Relaxed structures from a DFT study of Sn at the (10-11)[1-210] symmetric tilt grain boundary in hcp Ru

They can include metastable forms and reference structures, such as a clean host or a free molecule. Learned potentials proposed many of the starting structures, and made any amorphous part.

A periodic cell (139 Ru and 1 Sn atoms), relaxed in r2SCAN with the first 20 atoms held:
140
Lattice="6.7603 -4.8633 0 6.7603 4.8633 0 0 0 28.8611" pbc="T T T"
Ru 6.084 -2.667 0
Ru 8.788 -2.667 0
Ru 2.028 -0.428 0
Ru 4.732 -0.428 0
Ru 7.436 -0.428 0
Ru 10.14 -0.428 0
Ru 12.844 -0.428 0
Ru 4.732 2.196 0
Ru 7.436 2.196 0
Ru 10.14 2.196 0
Ru 7.436 -4.095 1.885
Ru 3.38 0.768 1.885
Ru 6.084 0.768 1.885
Ru 8.788 0.768 1.885
Ru 11.492 0.768 1.885
Ru 7.436 -4.095 26.977
Ru 3.38 0.768 26.977
Ru 6.084 0.768 26.977
Ru 8.788 0.768 26.977
Ru 11.492 0.768 26.977
Ru 4.731 -1.518 2.273
Ru 7.434 -1.518 2.273
Ru 10.138 -1.518 2.273
Ru 6.083 3.345 2.273
Ru 8.786 3.345 2.273
Ru 6.083 -3.007 3.971
Ru 8.788 -3.009 3.968
Ru 4.731 1.855 3.967
Ru 7.436 1.855 3.968
Ru 10.139 1.855 3.968
Ru 0.674 -0.391 4.29
Ru 3.38 -0.391 4.29
Ru 6.083 -0.391 4.29
Ru 8.787 -0.391 4.289
Ru 11.492 -0.391 4.29
Ru 4.732 -1.88 6.005
Ru 7.434 -1.88 6.005
Ru 10.14 -1.878 6.006
Ru 6.083 2.985 6.008
Ru 8.786 2.985 6.006
Ru 6.082 -4.124 6.353
Ru 2.026 0.743 6.351
Ru 4.731 0.743 6.351
Ru 7.433 0.743 6.352
Ru 10.139 0.743 6.351
Ru 3.378 -0.75 8.048
Ru 8.788 -0.75 8.048
Ru 6.083 -0.756 8.059
Ru 11.488 -0.75 8.051
Ru 7.438 4.113 8.051
Ru 4.728 -2.991 8.397
Ru 7.436 -2.991 8.397
Ru 3.377 1.869 8.396
Ru 6.082 1.866 8.402
Ru 8.786 1.869 8.396
Ru 2.026 0.387 10.123
Ru 4.728 0.381 10.104
Ru 7.436 0.381 10.103
Ru 10.137 0.388 10.123
Ru 12.842 0.367 10.121
Ru 3.375 -1.863 10.431
Ru 6.081 -1.868 10.437
Ru 8.788 -1.864 10.431
Ru 4.722 2.993 10.438
Ru 7.439 2.993 10.438
Ru 4.719 -3.383 12.101
Ru 7.445 -3.382 12.101
Ru 6.082 1.5 12.127
Ru 3.368 1.52 12.156
Ru 8.796 1.52 12.156
Ru 2.028 -0.784 12.54
Ru 10.133 -0.785 12.54
Ru 4.711 -0.731 12.474
Ru 7.451 -0.73 12.474
Ru 6.08 4.081 12.533
Ru 3.308 -2.232 14.431
Sn 6.081 -2.201 14.431
Ru 8.854 -2.233 14.431
Ru 0.676 0.366 14.431
Ru 3.392 0.379 14.43
Ru 8.769 0.379 14.43
Ru 11.484 0.366 14.431
Ru 6.08 0.478 14.431
Ru 4.7 2.644 14.431
Ru 7.462 2.645 14.431
Ru 2.028 -0.785 16.321
Ru 10.133 -0.785 16.321
Ru 6.08 4.081 16.328
Ru 4.71 -0.73 16.387
Ru 7.45 -0.73 16.388
Ru 3.367 1.521 16.705
Ru 6.082 1.501 16.734
Ru 8.796 1.52 16.706
Ru 4.719 -3.381 16.761
Ru 7.445 -3.381 16.76
Ru 3.375 -1.864 18.43
Ru 6.081 -1.867 18.424
Ru 8.788 -1.865 18.43
Ru 4.722 2.993 18.423
Ru 7.439 2.993 18.424
Ru 2.025 0.387 18.738
Ru 10.137 0.387 18.738
Ru 12.842 0.367 18.741
Ru 4.727 0.381 18.758
Ru 7.436 0.381 18.758
Ru 4.727 -2.992 20.465
Ru 7.435 -2.992 20.465
Ru 3.377 1.867 20.466
Ru 6.081 1.865 20.459
Ru 8.786 1.868 20.466
Ru 3.377 -0.751 20.814
Ru 6.082 -0.757 20.803
Ru 8.788 -0.751 20.813
Ru 11.487 -0.751 20.811
Ru 7.437 4.113 20.811
Ru 6.082 -4.123 22.508
Ru 2.026 0.743 22.511
Ru 4.731 0.744 22.51
Ru 7.434 0.744 22.51
Ru 10.139 0.743 22.511
Ru 4.732 -1.879 22.857
Ru 7.435 -1.879 22.857
Ru 10.14 -1.878 22.856
Ru 6.083 2.986 22.854
Ru 8.786 2.986 22.855
Ru 0.675 -0.391 24.572
Ru 3.38 -0.391 24.573
Ru 6.083 -0.392 24.572
Ru 8.787 -0.391 24.573
Ru 11.492 -0.391 24.572
Ru 6.083 -3.008 24.891
Ru 8.788 -3.009 24.894
Ru 4.732 1.855 24.894
Ru 7.435 1.855 24.894
Ru 10.14 1.855 24.894
Ru 4.731 -1.519 26.589
Ru 7.435 -1.519 26.589
Ru 10.138 -1.519 26.589
Ru 6.083 3.343 26.589
Ru 8.787 3.344 26.589

A periodic cell (139 Ru and 1 Sn atoms), relaxed in r2SCAN with the first 20 atoms held:
140
Lattice="6.7603 -4.8633 0 6.7603 4.8633 0 0 0 28.8611" pbc="T T T"
Ru 6.084 -2.667 0
Ru 8.788 -2.667 0
Ru 2.028 -0.428 0
Ru 4.732 -0.428 0
Ru 7.436 -0.428 0
Ru 10.14 -0.428 0
Ru 12.844 -0.428 0
Ru 4.732 2.196 0
Ru 7.436 2.196 0
Ru 10.14 2.196 0
Ru 7.436 -4.095 1.885
Ru 3.38 0.768 1.885
Ru 6.084 0.768 1.885
Ru 8.788 0.768 1.885
Ru 11.492 0.768 1.885
Ru 7.436 -4.095 26.977
Ru 3.38 0.768 26.977
Ru 6.084 0.768 26.977
Ru 8.788 0.768 26.977
Ru 11.492 0.768 26.977
Ru 4.731 -1.517 2.273
Ru 7.435 -1.519 2.274
Ru 10.138 -1.517 2.273
Ru 6.083 3.346 2.273
Ru 8.787 3.346 2.273
Ru 6.085 -3.008 3.967
Ru 8.786 -3.008 3.967
Ru 4.733 1.858 3.97
Ru 7.435 1.858 3.971
Ru 10.138 1.857 3.97
Ru 0.675 -0.391 4.29
Ru 3.378 -0.388 4.291
Ru 6.084 -0.39 4.291
Ru 8.786 -0.39 4.291
Ru 11.491 -0.388 4.291
Ru 4.729 -1.875 6.003
Ru 7.435 -1.878 6.015
Ru 10.141 -1.875 6.003
Ru 6.081 2.99 6.004
Ru 8.788 2.99 6.004
Ru 4.73 0.745 6.35
Ru 10.138 0.745 6.349
Ru 6.08 -4.115 6.352
Ru 2.027 0.749 6.351
Ru 7.434 0.743 6.356
Ru 6.083 -0.741 8.037
Ru 8.786 -0.741 8.037
Ru 3.375 -0.739 8.069
Ru 11.492 -0.738 8.068
Ru 7.434 4.107 8.067
Ru 4.731 -2.984 8.392
Ru 7.433 -2.985 8.408
Ru 3.374 1.879 8.392
Ru 6.08 1.87 8.405
Ru 8.786 1.869 8.405
Ru 2.043 0.354 10.077
Ru 4.71 0.395 10.124
Ru 7.433 0.372 10.128
Ru 10.157 0.395 10.124
Ru 12.823 0.354 10.076
Ru 6.048 -1.821 10.403
Ru 8.818 -1.819 10.402
Ru 3.371 -1.872 10.453
Ru 4.734 2.991 10.452
Ru 7.433 2.996 10.454
Ru 4.673 -3.358 12.169
Sn 7.433 -3.321 12.175
Ru 3.433 1.505 12.17
Ru 6.064 1.491 12.15
Ru 8.802 1.491 12.151
Ru 7.432 -0.674 12.532
Ru 2.051 -0.856 12.567
Ru 4.739 -0.79 12.552
Ru 10.126 -0.79 12.552
Ru 6.052 4.008 12.567
Ru 3.371 0.391 14.44
Ru 6.075 0.404 14.446
Ru 8.789 0.403 14.446
Ru 11.493 0.391 14.44
Ru 7.432 2.647 14.396
Ru 3.393 -2.231 14.456
Ru 6.055 -2.201 14.537
Ru 8.809 -2.202 14.538
Ru 0.672 0.369 14.484
Ru 4.711 2.633 14.455
Ru 2.018 -0.776 16.346
Ru 4.722 -0.789 16.332
Ru 7.432 -0.781 16.34
Ru 10.142 -0.788 16.332
Ru 6.086 4.087 16.347
Ru 4.728 -3.37 16.72
Ru 7.433 -3.354 16.731
Ru 3.379 1.494 16.72
Ru 6.08 1.509 16.731
Ru 8.787 1.509 16.731
Ru 3.381 -1.874 18.423
Ru 6.079 -1.873 18.425
Ru 8.788 -1.874 18.425
Ru 4.725 2.989 18.424
Ru 7.433 2.99 18.426
Ru 4.732 0.374 18.742
Ru 7.433 0.372 18.743
Ru 10.134 0.374 18.742
Ru 2.026 0.37 18.752
Ru 12.841 0.37 18.752
Ru 4.729 -3.003 20.461
Ru 7.433 -3 20.463
Ru 3.377 1.86 20.461
Ru 6.081 1.863 20.462
Ru 8.785 1.863 20.462
Ru 3.378 -0.758 20.808
Ru 6.082 -0.756 20.81
Ru 8.787 -0.756 20.81
Ru 11.49 -0.758 20.808
Ru 7.434 4.104 20.807
Ru 6.083 -4.124 22.508
Ru 2.026 0.74 22.508
Ru 4.73 0.738 22.509
Ru 7.434 0.739 22.509
Ru 10.139 0.738 22.509
Ru 4.731 -1.882 22.855
Ru 7.435 -1.881 22.855
Ru 10.139 -1.882 22.855
Ru 6.082 2.982 22.855
Ru 8.788 2.982 22.855
Ru 0.675 -0.393 24.572
Ru 3.38 -0.394 24.572
Ru 6.083 -0.393 24.571
Ru 8.787 -0.393 24.571
Ru 11.491 -0.394 24.572
Ru 6.083 -3.011 24.892
Ru 8.788 -3.011 24.892
Ru 4.731 1.853 24.893
Ru 7.435 1.853 24.893
Ru 10.139 1.853 24.893
Ru 4.73 -1.52 26.588
Ru 7.435 -1.52 26.588
Ru 10.139 -1.52 26.589
Ru 6.083 3.344 26.588
Ru 8.787 3.344 26.588

A periodic cell (139 Ru and 1 Sn atoms), relaxed in r2SCAN with the first 20 atoms held:
140
Lattice="6.7603 -4.8633 0 6.7603 4.8633 0 0 0 28.8611" pbc="T T T"
Ru 6.084 -2.667 0
Ru 8.788 -2.667 0
Ru 2.028 -0.428 0
Ru 4.732 -0.428 0
Ru 7.436 -0.428 0
Ru 10.14 -0.428 0
Ru 12.844 -0.428 0
Ru 4.732 2.196 0
Ru 7.436 2.196 0
Ru 10.14 2.196 0
Ru 7.436 -4.095 1.885
Ru 3.38 0.768 1.885
Ru 6.084 0.768 1.885
Ru 8.788 0.768 1.885
Ru 11.492 0.768 1.885
Ru 7.436 -4.095 26.977
Ru 3.38 0.768 26.977
Ru 6.084 0.768 26.977
Ru 8.788 0.768 26.977
Ru 11.492 0.768 26.977
Ru 4.73 -1.518 2.273
Ru 7.435 -1.517 2.277
Ru 10.139 -1.518 2.274
Ru 6.083 3.345 2.273
Ru 8.786 3.345 2.273
Ru 6.083 -3.007 3.969
Ru 8.788 -3.008 3.969
Ru 4.732 1.856 3.97
Ru 7.436 1.856 3.971
Ru 10.139 1.856 3.97
Ru 0.675 -0.388 4.292
Ru 3.378 -0.39 4.292
Ru 6.083 -0.392 4.291
Ru 8.787 -0.392 4.291
Ru 11.492 -0.389 4.291
Ru 4.73 -1.88 6.009
Ru 7.435 -1.877 6.009
Ru 10.14 -1.88 6.009
Ru 6.081 2.987 6.006
Ru 8.789 2.987 6.006
Ru 6.083 -4.121 6.351
Ru 2.025 0.742 6.351
Ru 4.729 0.743 6.351
Ru 7.434 0.74 6.359
Ru 10.139 0.743 6.351
Ru 3.38 -0.755 8.056
Ru 11.49 -0.755 8.056
Ru 6.077 -0.744 8.05
Ru 8.792 -0.745 8.05
Ru 7.434 4.108 8.06
Ru 4.735 -2.991 8.407
Ru 7.433 -3.001 8.414
Ru 3.372 1.872 8.408
Ru 6.077 1.875 8.394
Ru 8.79 1.875 8.393
Ru 2.028 0.369 10.126
Ru 4.732 0.386 10.131
Ru 7.434 0.419 10.086
Ru 10.135 0.385 10.131
Ru 12.839 0.37 10.126
Ru 3.39 -1.86 10.442
Ru 6.045 -1.887 10.406
Ru 8.821 -1.887 10.407
Ru 4.716 3.003 10.442
Ru 7.433 2.985 10.461
Ru 7.434 -3.477 12.143
Ru 6.059 1.544 12.145
Ru 8.809 1.544 12.145
Ru 4.738 -3.362 12.152
Ru 3.369 1.502 12.152
Sn 7.433 -0.863 12.532
Ru 4.666 -0.793 12.542
Ru 10.198 -0.794 12.542
Ru 2.048 -0.79 12.556
Ru 6.057 4.073 12.556
Ru 3.388 0.398 14.441
Ru 11.477 0.398 14.441
Ru 6.058 -2.256 14.545
Ru 8.808 -2.255 14.546
Ru 3.38 -2.21 14.455
Ru 0.672 0.396 14.45
Ru 6.082 0.431 14.461
Ru 8.783 0.432 14.462
Ru 7.433 2.65 14.466
Ru 4.726 2.653 14.453
Ru 2.025 -0.777 16.334
Ru 4.73 -0.767 16.343
Ru 7.431 -0.785 16.33
Ru 10.134 -0.767 16.343
Ru 6.079 4.087 16.334
Ru 7.434 -3.358 16.718
Ru 4.729 -3.347 16.713
Ru 3.376 1.517 16.712
Ru 6.081 1.513 16.734
Ru 8.785 1.513 16.735
Ru 3.381 -1.866 18.425
Ru 6.08 -1.865 18.425
Ru 8.786 -1.865 18.426
Ru 4.725 2.997 18.425
Ru 7.433 2.99 18.417
Ru 2.027 0.377 18.747
Ru 4.729 0.379 18.749
Ru 7.433 0.379 18.74
Ru 10.137 0.38 18.75
Ru 12.838 0.377 18.747
Ru 4.729 -2.995 20.46
Ru 7.433 -2.998 20.46
Ru 3.376 1.868 20.46
Ru 6.081 1.867 20.462
Ru 8.785 1.867 20.462
Ru 3.376 -0.752 20.807
Ru 6.083 -0.753 20.809
Ru 8.785 -0.753 20.809
Ru 11.492 -0.753 20.807
Ru 7.434 4.11 20.803
Ru 6.082 -4.121 22.508
Ru 2.025 0.743 22.508
Ru 4.73 0.742 22.509
Ru 7.434 0.742 22.508
Ru 10.137 0.743 22.509
Ru 4.731 -1.879 22.855
Ru 7.435 -1.878 22.853
Ru 10.139 -1.878 22.855
Ru 6.083 2.985 22.855
Ru 8.787 2.985 22.855
Ru 0.675 -0.391 24.572
Ru 3.379 -0.39 24.571
Ru 6.083 -0.391 24.571
Ru 8.787 -0.391 24.571
Ru 11.491 -0.391 24.571
Ru 6.083 -3.009 24.893
Ru 8.787 -3.008 24.893
Ru 4.731 1.855 24.892
Ru 7.435 1.856 24.892
Ru 10.139 1.855 24.892
Ru 4.73 -1.519 26.588
Ru 7.434 -1.519 26.588
Ru 10.139 -1.519 26.588
Ru 6.083 3.344 26.588
Ru 8.786 3.344 26.588

A periodic cell (139 Ru and 1 Sn atoms), relaxed in r2SCAN with the first 20 atoms held:
140
Lattice="6.7603 -4.8633 0 6.7603 4.8633 0 0 0 28.8611" pbc="T T T"
Ru 6.084 -2.667 0
Ru 8.788 -2.667 0
Ru 2.028 -0.428 0
Ru 4.732 -0.428 0
Ru 7.436 -0.428 0
Ru 10.14 -0.428 0
Ru 12.844 -0.428 0
Ru 4.732 2.196 0
Ru 7.436 2.196 0
Ru 10.14 2.196 0
Ru 7.436 -4.095 1.885
Ru 3.38 0.768 1.885
Ru 6.084 0.768 1.885
Ru 8.788 0.768 1.885
Ru 11.492 0.768 1.885
Ru 7.436 -4.095 26.977
Ru 3.38 0.768 26.977
Ru 6.084 0.768 26.977
Ru 8.788 0.768 26.977
Ru 11.492 0.768 26.977
Ru 4.73 -1.519 2.274
Ru 7.434 -1.517 2.275
Ru 10.138 -1.519 2.274
Ru 6.082 3.344 2.273
Ru 8.787 3.343 2.272
Ru 6.083 -3.01 3.968
Ru 8.788 -3.01 3.968
Ru 4.731 1.853 3.969
Ru 7.435 1.854 3.97
Ru 10.14 1.853 3.97
Ru 0.675 -0.391 4.294
Ru 3.378 -0.394 4.291
Ru 6.083 -0.393 4.29
Ru 8.786 -0.393 4.29
Ru 11.491 -0.394 4.291
Ru 4.731 -1.88 6.009
Ru 7.435 -1.882 6.007
Ru 10.139 -1.881 6.009
Ru 6.083 2.981 6.007
Ru 8.787 2.981 6.008
Ru 6.082 -4.126 6.352
Ru 2.025 0.738 6.352
Ru 4.73 0.74 6.355
Ru 7.433 0.741 6.355
Ru 10.137 0.74 6.355
Ru 3.379 -0.757 8.056
Ru 6.082 -0.755 8.052
Ru 8.787 -0.756 8.052
Ru 11.49 -0.757 8.056
Ru 7.435 4.109 8.056
Ru 4.73 -2.999 8.397
Ru 7.433 -2.998 8.404
Ru 3.376 1.864 8.397
Ru 6.081 1.863 8.399
Ru 8.785 1.863 8.399
Ru 2.028 0.382 10.118
Ru 4.728 0.374 10.115
Ru 7.433 0.377 10.124
Ru 10.14 0.374 10.116
Ru 12.838 0.382 10.117
Ru 3.369 -1.869 10.448
Ru 6.07 -1.861 10.43
Ru 8.796 -1.861 10.43
Ru 4.737 2.994 10.448
Ru 7.433 2.986 10.458
Ru 4.73 -3.364 12.137
Ru 7.435 -3.322 12.087
Ru 3.377 1.499 12.137
Ru 6.08 1.493 12.152
Ru 8.788 1.492 12.151
Ru 2.08 -0.81 12.476
Ru 4.727 -0.779 12.522
Ru 10.138 -0.779 12.522
Ru 6.024 4.054 12.474
Ru 7.432 -0.789 12.555
Ru 3.372 -2.201 14.431
Ru 6.075 -2.159 14.43
Ru 8.79 -2.159 14.43
Sn 0.671 0.367 14.431
Ru 3.415 0.409 14.431
Ru 6.055 0.401 14.431
Ru 8.81 0.4 14.43
Ru 11.449 0.408 14.431
Ru 7.433 2.547 14.429
Ru 4.734 2.662 14.431
Ru 4.727 -0.78 16.339
Ru 7.432 -0.789 16.306
Ru 10.137 -0.78 16.339
Ru 2.08 -0.81 16.386
Ru 6.024 4.053 16.387
Ru 4.729 -3.364 16.723
Ru 3.377 1.499 16.724
Ru 6.079 1.493 16.709
Ru 8.787 1.493 16.71
Ru 7.434 -3.321 16.774
Ru 3.369 -1.869 18.413
Ru 6.07 -1.861 18.431
Ru 8.796 -1.861 18.432
Ru 4.737 2.994 18.413
Ru 7.433 2.987 18.403
Ru 2.028 0.382 18.743
Ru 4.728 0.374 18.745
Ru 7.433 0.376 18.737
Ru 10.139 0.374 18.745
Ru 12.838 0.382 18.744
Ru 4.73 -3 20.464
Ru 7.433 -2.999 20.457
Ru 3.376 1.863 20.464
Ru 6.081 1.862 20.463
Ru 8.785 1.862 20.463
Ru 3.379 -0.758 20.805
Ru 6.081 -0.756 20.809
Ru 8.787 -0.756 20.81
Ru 11.489 -0.758 20.805
Ru 7.434 4.108 20.805
Ru 6.083 -4.126 22.509
Ru 2.026 0.738 22.509
Ru 4.731 0.74 22.506
Ru 7.434 0.741 22.507
Ru 10.138 0.74 22.506
Ru 4.731 -1.88 22.853
Ru 7.435 -1.882 22.855
Ru 10.139 -1.88 22.852
Ru 6.083 2.982 22.854
Ru 8.786 2.982 22.854
Ru 0.675 -0.391 24.568
Ru 3.378 -0.393 24.571
Ru 6.083 -0.393 24.572
Ru 8.787 -0.393 24.572
Ru 11.491 -0.393 24.571
Ru 6.082 -3.01 24.893
Ru 8.788 -3.011 24.893
Ru 4.731 1.853 24.892
Ru 7.435 1.854 24.891
Ru 10.14 1.853 24.892
Ru 4.731 -1.52 26.588
Ru 7.435 -1.518 26.587
Ru 10.139 -1.52 26.587
Ru 6.082 3.343 26.589
Ru 8.787 3.342 26.589

A slab (139 Ru and 1 Sn atoms), relaxed in r2SCAN with the first 20 atoms held:
140
Lattice="6.7603 -4.8633 0 6.7603 4.8633 0 0 0 39.89" pbc="T T F"
Ru 7.432 -4.081 17.035
Ru 3.376 0.782 17.035
Ru 6.08 0.782 17.035
Ru 8.784 0.782 17.035
Ru 11.488 0.782 17.035
Ru 6.08 -2.662 18.92
Ru 8.784 -2.662 18.92
Ru 2.024 -0.418 18.92
Ru 4.728 -0.418 18.92
Ru 7.432 -0.418 18.92
Ru 10.136 -0.418 18.92
Ru 12.84 -0.418 18.92
Ru 4.728 2.201 18.92
Ru 7.432 2.201 18.92
Ru 10.136 2.201 18.92
Ru 7.432 -4.086 20.806
Ru 3.376 0.777 20.806
Ru 6.08 0.777 20.806
Ru 8.784 0.777 20.806
Ru 11.488 0.777 20.806
Ru 2.022 -0.719 6.505
Ru 4.726 -0.719 6.505
Ru 7.43 -0.719 6.504
Ru 10.134 -0.719 6.505
Ru 6.078 4.145 6.505
Ru 4.725 -3.376 6.784
Ru 7.429 -3.376 6.784
Ru 3.373 1.488 6.784
Ru 6.077 1.487 6.784
Ru 8.781 1.487 6.784
Ru 3.373 -1.841 8.441
Ru 6.077 -1.841 8.441
Ru 8.781 -1.841 8.441
Ru 4.725 3.022 8.441
Ru 7.429 3.022 8.441
Ru 2.02 0.396 8.766
Ru 4.724 0.396 8.766
Ru 7.428 0.396 8.766
Ru 10.132 0.396 8.766
Ru 12.836 0.396 8.766
Ru 4.725 -2.985 10.516
Ru 7.429 -2.985 10.516
Ru 3.373 1.878 10.516
Ru 6.077 1.878 10.516
Ru 8.781 1.878 10.516
Ru 3.374 -0.741 10.855
Ru 6.078 -0.741 10.855
Ru 8.782 -0.741 10.855
Ru 11.486 -0.741 10.855
Ru 7.43 4.122 10.855
Ru 6.078 -4.109 12.553
Ru 2.022 0.754 12.553
Ru 4.726 0.754 12.553
Ru 7.43 0.754 12.553
Ru 10.134 0.754 12.553
Ru 4.726 -1.865 12.904
Ru 7.43 -1.865 12.904
Ru 10.134 -1.865 12.904
Ru 6.078 2.998 12.904
Ru 8.782 2.998 12.904
Ru 0.671 -0.38 14.626
Ru 3.375 -0.38 14.626
Ru 6.079 -0.381 14.626
Ru 8.783 -0.381 14.626
Ru 11.487 -0.38 14.626
Ru 6.079 -2.997 14.942
Ru 8.783 -2.997 14.942
Ru 4.727 1.866 14.942
Ru 7.431 1.866 14.942
Ru 10.135 1.866 14.942
Ru 4.727 -1.507 16.642
Ru 7.431 -1.508 16.642
Ru 10.135 -1.507 16.642
Ru 6.079 3.356 16.642
Ru 8.783 3.356 16.642
Ru 4.727 -1.508 21.199
Ru 7.431 -1.508 21.199
Ru 10.136 -1.508 21.199
Ru 6.079 3.354 21.197
Ru 8.784 3.354 21.197
Ru 6.079 -2.997 22.896
Ru 8.785 -2.997 22.896
Ru 4.728 1.865 22.897
Ru 7.432 1.866 22.898
Ru 10.136 1.865 22.897
Ru 0.671 -0.378 23.219
Ru 3.375 -0.381 23.218
Ru 6.079 -0.38 23.217
Ru 8.783 -0.38 23.217
Ru 11.487 -0.381 23.218
Ru 4.728 -1.866 24.939
Ru 7.431 -1.866 24.939
Ru 10.134 -1.866 24.939
Ru 6.079 2.997 24.937
Ru 8.783 2.996 24.937
Ru 6.079 -4.111 25.282
Ru 2.022 0.752 25.282
Ru 4.727 0.755 25.286
Ru 7.43 0.756 25.284
Ru 10.133 0.755 25.286
Ru 3.375 -0.739 26.993
Ru 6.077 -0.737 26.99
Ru 8.784 -0.737 26.99
Ru 11.486 -0.739 26.994
Ru 7.43 4.126 26.991
Ru 4.724 -2.984 27.336
Ru 7.43 -2.985 27.34
Ru 3.375 1.88 27.336
Ru 6.078 1.883 27.331
Ru 8.781 1.883 27.331
Ru 2.024 0.393 29.036
Ru 4.728 0.384 29.038
Ru 7.43 0.389 29.038
Ru 10.132 0.383 29.038
Ru 12.835 0.393 29.035
Ru 3.366 -1.852 29.395
Ru 6.08 -1.857 29.376
Ru 8.779 -1.856 29.376
Ru 4.733 3.011 29.395
Ru 7.43 3.01 29.394
Ru 4.733 -3.337 31.128
Ru 7.43 -3.324 31.099
Ru 3.364 1.526 31.128
Ru 6.077 1.515 31.126
Ru 8.781 1.514 31.126
Ru 2.033 -0.724 31.422
Ru 7.43 -0.729 31.448
Ru 6.065 4.139 31.422
Ru 4.717 -0.722 31.459
Ru 10.142 -0.722 31.459
Ru 3.368 -2.248 33.111
Ru 6.062 -2.237 33.104
Ru 8.796 -2.239 33.104
Ru 7.43 2.534 33.137
Ru 4.729 2.615 33.11
Ru 3.418 0.4 33.41
Ru 6.06 0.4 33.377
Ru 8.799 0.398 33.377
Ru 11.441 0.4 33.41
Sn 0.668 0.299 33.862

A slab (140 Ru and 1 Sn atoms), relaxed in r2SCAN with the first 20 atoms held:
141
Lattice="6.7603 -4.8633 0 6.7603 4.8633 0 0 0 39.89" pbc="T T F"
Ru 7.432 -4.081 17.035
Ru 3.376 0.782 17.035
Ru 6.08 0.782 17.035
Ru 8.784 0.782 17.035
Ru 11.488 0.782 17.035
Ru 6.08 -2.662 18.92
Ru 8.784 -2.662 18.92
Ru 2.024 -0.418 18.92
Ru 4.728 -0.418 18.92
Ru 7.432 -0.418 18.92
Ru 10.136 -0.418 18.92
Ru 12.84 -0.418 18.92
Ru 4.728 2.201 18.92
Ru 7.432 2.201 18.92
Ru 10.136 2.201 18.92
Ru 7.432 -4.086 20.806
Ru 3.376 0.777 20.806
Ru 6.08 0.777 20.806
Ru 8.784 0.777 20.806
Ru 11.488 0.777 20.806
Sn 6.08 -2.237 4.726
Ru 2.029 -0.715 6.512
Ru 4.673 -0.683 6.466
Ru 7.484 -0.683 6.466
Ru 10.13 -0.715 6.512
Ru 6.079 4.107 6.492
Ru 7.442 -3.405 6.756
Ru 3.378 1.505 6.79
Ru 6.078 1.494 6.786
Ru 8.779 1.504 6.789
Ru 11.476 1.46 6.756
Ru 3.394 -1.837 8.432
Ru 6.078 -1.837 8.416
Ru 8.763 -1.837 8.433
Ru 4.723 3.024 8.445
Ru 7.433 3.024 8.445
Ru 12.838 0.392 8.747
Ru 2.034 0.393 8.786
Ru 4.726 0.407 8.781
Ru 7.429 0.407 8.781
Ru 10.122 0.394 8.786
Ru 4.729 -2.986 10.504
Ru 7.428 -2.986 10.504
Ru 3.379 1.881 10.518
Ru 6.079 1.879 10.517
Ru 8.777 1.881 10.518
Ru 6.079 -0.742 10.846
Ru 3.373 -0.737 10.851
Ru 8.786 -0.737 10.851
Ru 11.491 -0.738 10.858
Ru 7.428 4.125 10.858
Ru 6.079 -4.105 12.554
Ru 2.023 0.757 12.552
Ru 4.727 0.754 12.553
Ru 7.431 0.754 12.553
Ru 10.135 0.757 12.552
Ru 4.729 -1.866 12.903
Ru 7.429 -1.866 12.903
Ru 10.135 -1.863 12.904
Ru 6.079 2.998 12.907
Ru 8.784 3.001 12.904
Ru 0.671 -0.379 14.626
Ru 3.376 -0.381 14.625
Ru 6.079 -0.381 14.625
Ru 8.782 -0.38 14.625
Ru 11.487 -0.379 14.626
Ru 6.08 -2.997 14.942
Ru 8.784 -2.996 14.941
Ru 4.728 1.867 14.944
Ru 7.431 1.867 14.943
Ru 10.135 1.867 14.941
Ru 4.726 -1.508 16.642
Ru 7.432 -1.508 16.642
Ru 10.136 -1.507 16.641
Ru 6.079 3.356 16.643
Ru 8.783 3.356 16.641
Ru 4.727 -1.509 21.198
Ru 7.432 -1.509 21.198
Ru 10.136 -1.509 21.198
Ru 6.079 3.355 21.198
Ru 8.784 3.354 21.198
Ru 6.08 -2.999 22.897
Ru 8.784 -2.999 22.897
Ru 4.728 1.864 22.897
Ru 7.432 1.864 22.897
Ru 10.136 1.864 22.897
Ru 0.671 -0.382 23.218
Ru 3.376 -0.382 23.218
Ru 6.08 -0.382 23.218
Ru 8.784 -0.382 23.218
Ru 11.488 -0.382 23.218
Ru 4.728 -1.869 24.939
Ru 7.432 -1.869 24.939
Ru 10.136 -1.869 24.939
Ru 6.08 2.994 24.939
Ru 8.784 2.994 24.939
Ru 6.079 -4.112 25.283
Ru 2.023 0.751 25.283
Ru 4.727 0.751 25.283
Ru 7.431 0.751 25.283
Ru 10.135 0.751 25.283
Ru 3.376 -0.741 26.992
Ru 6.08 -0.741 26.992
Ru 8.784 -0.741 26.992
Ru 11.488 -0.741 26.992
Ru 7.432 4.122 26.992
Ru 4.728 -2.987 27.336
Ru 7.432 -2.987 27.336
Ru 3.375 1.877 27.336
Ru 6.08 1.877 27.336
Ru 8.784 1.877 27.336
Ru 2.024 0.383 29.039
Ru 4.728 0.382 29.039
Ru 7.432 0.382 29.039
Ru 10.136 0.383 29.039
Ru 12.84 0.382 29.039
Ru 3.375 -1.861 29.38
Ru 6.079 -1.861 29.38
Ru 8.783 -1.861 29.38
Ru 4.727 3.002 29.38
Ru 7.431 3.002 29.38
Ru 4.726 -3.343 31.129
Ru 7.43 -3.343 31.129
Ru 3.374 1.52 31.129
Ru 6.078 1.52 31.129
Ru 8.782 1.52 31.129
Ru 2.023 -0.717 31.453
Ru 4.727 -0.716 31.453
Ru 7.431 -0.716 31.453
Ru 10.135 -0.717 31.453
Ru 6.079 4.147 31.453
Ru 3.375 -2.252 33.11
Ru 6.079 -2.252 33.111
Ru 8.783 -2.252 33.111
Ru 4.727 2.611 33.11
Ru 7.431 2.612 33.111
Ru 0.671 0.405 33.391
Ru 3.375 0.405 33.391
Ru 6.08 0.405 33.391
Ru 8.783 0.405 33.391
Ru 11.488 0.405 33.391
